Relaxed structures: Pnma Ni2Si(001) on C2/m CuAl(11-2)

3 cells of Ni2Si(001) on 1 of CuAl(11-2), with [1-10] along [1-10]; the film is strained by +3.7% and −4.9% in the plane and +1.2% along its normal. The learned potential PET-MAD placed the film on the substrate, for up to three pairs of terminations. DFT then relaxed up to 6 Å on each side of the interface, with the rest of the substrate held and the rest of the film rigid, and the same atoms of each slab alone.

The strained slab of Pnma Ni2Si(001) alone (48 Ni and 24 Si atoms), relaxed in r2SCAN+rVV10:
72
Lattice="6.3022 0 0 0.0101 8.5358 0 0 0 26.88" pbc="T T F"
Ni 0.331 4.626 6.828
Ni 4.24 1.454 7.101
Ni 2.678 7.664 7.128
Si 4.858 7.886 7.193
Si 2.41 5.418 7.341
Si 6.249 2.529 7.383
Ni 1.915 1.351 7.765
Ni 4.275 3.944 7.761
Ni 0.363 6.814 7.782
Ni 6.072 0.621 8.638
Ni 1.78 3.59 8.578
Ni 4.157 6.257 8.617
Si 5.986 4.993 8.966
Si 3.599 2.267 9.06
Si 1.68 8.048 9.081
Ni 3.844 0.038 9.601
Ni 5.862 2.852 9.721
Ni 1.814 5.801 9.682
Ni 3.813 4.312 10.299
Ni 5.96 7.159 10.272
Ni 1.701 1.516 10.35
Si 5.868 0.799 10.929
Si 1.645 3.711 10.881
Si 3.811 6.507 10.895
Ni 3.982 2.064 11.295
Ni 6.066 4.936 11.281
Ni 1.91 7.769 11.306
Ni 0.136 2.6 12.195
Ni 2.247 5.439 12.188
Ni 4.34 8.272 12.178
Si 2.424 1.015 12.538
Si 4.528 3.86 12.538
Si 0.33 6.705 12.538
Ni 0.306 0.335 13.197
Ni 2.411 3.18 13.197
Ni 4.515 6.025 13.197
Ni 4.509 1.76 13.818
Ni 0.311 4.605 13.818
Ni 2.415 7.45 13.818
Si 0.323 2.44 14.479
Si 2.427 5.285 14.479
Si 4.531 8.13 14.479
Ni 2.234 1.159 14.825
Ni 4.338 4.004 14.825
Ni 0.14 6.849 14.825
Ni 6.107 0.633 15.717
Ni 1.909 3.478 15.717
Ni 4.013 6.324 15.717
Si 3.813 2.209 16.09
Si 5.918 5.054 16.09
Si 1.72 7.899 16.09
Ni 3.844 0.035 16.731
Ni 5.948 2.88 16.731
Ni 1.75 5.725 16.731
Ni 1.754 1.449 17.306
Ni 3.858 4.294 17.306
Ni 5.962 7.14 17.306
Si 5.891 0.798 17.985
Si 1.693 3.643 17.985
Si 3.797 6.489 17.985
Ni 4.032 2.041 18.384
Ni 6.136 4.886 18.384
Ni 1.938 7.731 18.384
Ni 0.125 2.585 19.253
Ni 2.229 5.43 19.253
Ni 4.333 8.275 19.253
Si 2.421 0.996 19.636
Si 4.526 3.842 19.636
Si 0.327 6.687 19.636
Ni 0.339 0.309 20.043
Ni 2.443 3.154 20.043
Ni 4.547 5.999 20.043

The interface (25 Al, 25 Cu, 48 Ni and 24 Si atoms), relaxed in r2SCAN+rVV10:
122
Lattice="6.3022 0 0 0.0101 8.5358 0 0 0 40.32" pbc="T T F"
Cu 6.159 2.553 7.311
Cu 1.83 1.187 7.695
Al 1.92 3.657 7.85
Al 1.249 7.318 7.997
Cu 3.179 5.827 8.139
Al 3.72 8.312 8.055
Cu 3.994 2.217 8.405
Al 5.208 4.437 8.413
Al 6.101 0.803 8.962
Cu 5.325 6.84 8.99
Cu 1.034 5.375 9.475
Al 2.356 1.536 10.145
Cu 3.105 4.062 10.056
Al 3.083 6.561 10.472
Cu 4.448 0.136 10.62
Al 4.907 2.659 10.715
Cu 5.301 5.136 10.933
Al 0.378 7.273 11.023
Al 1.137 3.747 11.424
Cu 0.333 1.229 11.496
Cu 2.388 8.36 12.038
Al 3.638 4.455 12.59
Cu 4.421 6.973 12.562
Al 4.406 0.922 12.979
Cu 5.765 3.048 13.103
Al 6.196 5.558 13.265
Cu 0.324 8.068 13.428
Al 1.673 1.658 13.552
Cu 1.665 4.128 13.999
Al 2.464 6.632 13.96
Cu 3.698 2.777 14.534
Cu 5.744 1.336 15.041
Al 4.944 7.36 15.109
Al 5.742 3.829 15.555
Cu 0.772 5.968 15.611
Al 1.225 8.422 15.74
Cu 1.616 2.433 16.027
Al 2.986 4.564 16.125
Al 3.732 1.056 16.368
Cu 2.972 7.005 16.529
Cu 5.089 5.811 17.072
Al 6.171 1.462 17.508
Cu 0.808 4.427 17.614
Cu 2.134 0.303 17.981
Al 4.848 3.716 18.299
Cu 2.976 5.383 18.478
Al 0.791 6.896 18.451
Al 4.371 7.504 18.715
Al 1.874 2.595 18.845
Cu 4.134 1.403 18.869
Ni 0.463 0.653 19.713
Ni 5.463 5.617 19.763
Ni 3.482 3.61 20.157
Si 1.33 4.94 20.198
Si 2.573 8.38 20.364
Si 5.285 2.24 20.622
Ni 3.21 6.158 20.828
Ni 4.822 8.416 20.959
Ni 1.076 2.887 21.137
Ni 0.805 7.111 21.226
Ni 3.219 1.64 21.782
Ni 5.163 4.245 21.876
Si 1.031 0.723 22.153
Si 5.084 6.477 22.163
Si 2.95 3.845 22.309
Ni 1.069 5.052 22.583
Ni 3.039 7.866 22.636
Ni 5.518 1.97 22.791
Ni 3.488 5.57 23.538
Ni 5.778 8.198 23.467
Ni 1.573 2.566 23.555
Si 3.856 0.975 23.927
Si 1.565 6.768 23.896
Si 6.035 3.796 23.963
Ni 3.833 3.224 24.481
Ni 5.794 5.988 24.501
Ni 1.679 0.357 24.569
Ni 5.895 1.736 25.237
Ni 1.673 4.618 25.157
Ni 3.791 7.471 25.173
Si 1.695 2.443 25.823
Si 3.799 5.288 25.823
Si 5.903 8.133 25.823
Ni 3.604 1.163 26.173
Ni 5.708 4.008 26.173
Ni 1.51 6.853 26.173
Ni 1.181 0.626 27.077
Ni 3.285 3.471 27.077
Ni 5.389 6.317 27.077
Si 5.195 2.192 27.424
Si 0.996 5.037 27.424
Si 3.101 7.882 27.424
Ni 5.208 0.026 28.084
Ni 1.01 2.872 28.084
Ni 3.114 5.717 28.084
Ni 3.107 1.456 28.668
Ni 5.211 4.302 28.668
Ni 1.013 7.147 28.668
Si 1.009 0.764 29.382
Si 3.113 3.609 29.382
Si 5.217 6.454 29.382
Ni 5.375 2.053 29.686
Ni 1.176 4.898 29.686
Ni 3.281 7.743 29.686
Ni 1.499 2.585 30.584
Ni 3.604 5.43 30.584
Ni 5.708 8.275 30.584
Si 3.727 1.056 30.916
Si 5.831 3.902 30.916
Si 1.633 6.747 30.916
Ni 1.601 0.382 31.759
Ni 3.706 3.227 31.759
Ni 5.81 6.073 31.759
Ni 5.833 1.778 32.14
Ni 1.635 4.623 32.14
Ni 3.739 7.468 32.14
Si 1.633 2.471 32.906
Si 3.738 5.317 32.906
Si 5.842 8.162 32.906
Ni 3.589 1.173 33.1
Ni 5.693 4.018 33.1
Ni 1.495 6.863 33.1

The strained slab of Pnma Ni2Si(001) alone (48 Ni and 24 Si atoms), relaxed in r2SCAN+rVV10:
72
Lattice="6.3022 0 0 0.0101 8.5358 0 0 0 26.88" pbc="T T F"
Ni 1.23 0.624 6.947
Ni 3.344 3.466 6.947
Ni 5.439 6.314 6.947
Si 5.276 2.183 7.171
Si 1.069 5.033 7.172
Si 3.174 7.875 7.172
Ni 5.282 0.022 7.877
Ni 1.089 2.871 7.876
Ni 3.188 5.712 7.876
Ni 3.218 1.417 8.294
Ni 5.323 4.263 8.295
Ni 1.123 7.11 8.296
Si 1.052 0.763 9.128
Si 3.156 3.607 9.128
Si 5.26 6.452 9.128
Ni 5.394 2.079 9.485
Ni 1.197 4.924 9.485
Ni 3.301 7.768 9.485
Ni 1.527 2.596 10.353
Ni 3.632 5.441 10.352
Ni 5.736 8.286 10.352
Si 3.816 1.024 10.706
Si 5.919 3.87 10.707
Si 1.722 6.715 10.707
Ni 1.7 0.346 11.359
Ni 3.803 3.19 11.359
Ni 5.908 6.036 11.359
Ni 5.901 1.768 12.001
Ni 1.703 4.613 12.001
Ni 3.807 7.458 12.001
Si 1.711 2.453 12.64
Si 3.815 5.299 12.64
Si 5.919 8.144 12.64
Ni 3.62 1.173 12.99
Ni 5.724 4.018 12.99
Ni 1.526 6.864 12.99
Ni 1.197 0.637 13.894
Ni 3.301 3.482 13.894
Ni 5.405 6.327 13.894
Si 5.211 2.202 14.241
Si 1.013 5.048 14.241
Si 3.117 7.893 14.241
Ni 5.224 0.037 14.901
Ni 1.026 2.882 14.901
Ni 3.131 5.728 14.901
Ni 3.124 1.467 15.485
Ni 5.228 4.312 15.485
Ni 1.03 7.157 15.485
Si 1.025 0.774 16.199
Si 3.129 3.62 16.199
Si 5.233 6.465 16.199
Ni 5.391 2.064 16.503
Ni 1.193 4.909 16.503
Ni 3.297 7.754 16.503
Ni 1.516 2.595 17.401
Ni 3.62 5.441 17.401
Ni 5.724 8.286 17.401
Si 3.744 1.067 17.733
Si 5.848 3.912 17.733
Si 1.65 6.758 17.733
Ni 1.618 0.393 18.576
Ni 3.722 3.238 18.576
Ni 5.826 6.083 18.576
Ni 5.85 1.788 18.957
Ni 1.651 4.634 18.957
Ni 3.756 7.479 18.957
Si 1.65 2.482 19.724
Si 3.754 5.327 19.724
Si 5.858 8.172 19.724
Ni 3.605 1.183 19.917
Ni 5.71 4.029 19.917
Ni 1.511 6.874 19.917

The interface (25 Al, 25 Cu, 48 Ni and 24 Si atoms), relaxed in r2SCAN+rVV10:
122
Lattice="6.3022 0 0 0.0101 8.5358 0 0 0 40.32" pbc="T T F"
Al 3.729 8.333 7.403
Cu 3.199 5.82 7.517
Al 1.278 7.46 7.603
Al 1.531 3.224 7.811
Cu 3.858 2.219 7.909
Al 5.266 4.297 7.901
Al 6.042 1.057 8.211
Cu 5.325 6.798 8.376
Cu 1.033 5.372 8.867
Al 2.221 1.096 9.342
Cu 3.146 4.152 9.451
Al 3.09 6.616 9.842
Cu 4.483 0.145 9.984
Al 4.819 2.637 10.188
Cu 5.314 5.143 10.373
Al 0.372 7.294 10.409
Al 1.15 3.696 10.795
Cu 0.32 1.233 10.894
Cu 2.389 8.354 11.474
Al 3.626 4.461 12.006
Cu 4.427 6.976 11.963
Al 4.406 0.922 12.38
Cu 5.765 3.048 12.503
Al 6.196 5.558 12.666
Cu 0.324 8.068 12.829
Al 1.673 1.658 12.953
Al 2.45 6.661 13.342
Cu 1.668 4.144 13.369
Cu 3.685 2.76 13.904
Cu 5.733 1.353 14.441
Al 4.918 7.396 14.532
Al 5.708 3.824 14.874
Cu 0.773 5.989 14.991
Al 1.19 8.467 15.216
Cu 1.654 2.395 15.363
Al 2.988 4.512 15.571
Al 3.786 1.106 15.852
Cu 2.973 7.013 16.003
Cu 5.03 5.633 16.381
Cu 0.816 4.27 16.854
Al 6.14 1.946 16.974
Cu 2.065 0.523 17.4
Al 0.765 6.721 17.415
Cu 3.018 5.229 18.023
Al 4.465 7.413 17.993
Cu 4.165 1.458 18.404
Al 2.02 2.911 18.424
Cu 0.073 0.331 18.738
Al 5.479 4.74 18.72
Cu 2.271 7.338 19.152
Ni 3.87 3.506 19.842
Ni 6.245 6.727 19.842
Ni 2.164 1.057 19.953
Si 5.879 2.416 20.121
Si 1.719 5.302 20.154
Si 4.051 8.34 20.338
Ni 3.882 6.025 20.643
Ni 1.639 3.209 20.93
Ni 6.105 0.375 21.101
Ni 5.908 4.61 21.28
Ni 1.897 7.535 21.59
Ni 3.902 1.758 21.67
Si 3.775 3.997 22.06
Si 6.082 6.729 22.132
Si 1.745 1.177 22.201
Ni 6.122 2.437 22.516
Ni 1.889 5.265 22.483
Ni 4.184 7.994 22.559
Ni 2.265 2.959 23.43
Ni 4.474 5.687 23.355
Ni 0.261 0.019 23.458
Si 0.347 4.196 23.74
Si 4.688 1.262 23.81
Si 2.579 6.975 23.785
Ni 2.528 0.647 24.392
Ni 4.558 3.463 24.387
Ni 0.42 6.324 24.429
Ni 0.401 2.063 25.044
Ni 2.509 4.911 25.042
Ni 4.616 7.724 25.065
Si 2.522 2.734 25.697
Si 4.626 5.579 25.697
Si 0.428 8.425 25.697
Ni 4.432 1.454 26.046
Ni 0.233 4.299 26.046
Ni 2.337 7.144 26.046
Ni 2.009 0.918 26.95
Ni 4.113 3.763 26.95
Ni 6.217 6.608 26.95
Si 6.022 2.483 27.297
Si 1.824 5.328 27.297
Si 3.928 8.173 27.297
Ni 6.036 0.318 27.957
Ni 1.837 3.163 27.957
Ni 3.942 6.008 27.957
Ni 3.935 1.748 28.541
Ni 6.039 4.593 28.541
Ni 1.841 7.438 28.541
Si 1.836 1.055 29.255
Si 3.94 3.9 29.255
Si 6.044 6.746 29.255
Ni 6.202 2.344 29.559
Ni 2.004 5.189 29.559
Ni 4.108 8.035 29.559
Ni 0.223 0.031 30.457
Ni 2.327 2.876 30.457
Ni 4.431 5.721 30.457
Si 4.555 1.348 30.789
Si 0.357 4.193 30.789
Si 2.461 7.038 30.789
Ni 2.429 0.673 31.632
Ni 4.533 3.519 31.632
Ni 0.335 6.364 31.632
Ni 0.359 2.069 32.013
Ni 2.463 4.914 32.013
Ni 4.567 7.76 32.013
Si 2.461 2.763 32.78
Si 4.565 5.608 32.78
Si 0.367 8.453 32.78
Ni 4.417 1.464 32.973
Ni 0.218 4.309 32.973
Ni 2.323 7.155 32.973
